Relaxed point defects in HfAsCo (F-43m)

Each is one defect in a periodic cell, named by the atoms that it adds and removes. Nearby atoms may have rearranged, and its site needn't be the most stable one. Unless it was free, the lattice is the bulk crystal's, which may come from another functional.

One interstitial H atom (As4Co4HHf4, net moment 0.9 μB), relaxed in r2SCAN with the lattice free:
13
Lattice="0.0984 0 5.8665 0 -5.7116 0 5.7681 -5.7116 -5.7681" pbc="T T T"
Co 4.362 -7.19 -4.298
As 2.921 -8.583 -2.856
As 5.75 -5.752 -2.911
Hf 2.912 -5.696 -2.847
Co 4.412 -10.021 -1.365
Co 1.478 -7.143 -1.414
H 1.478 -5.52 -1.414
Hf 0.045 -5.696 0.02
As 0.036 -2.871 0.029
Hf 2.965 -8.59 0.073
As 3.074 -5.752 0.181
Co 1.528 -4.31 1.519
Hf 0.09 -2.878 2.966
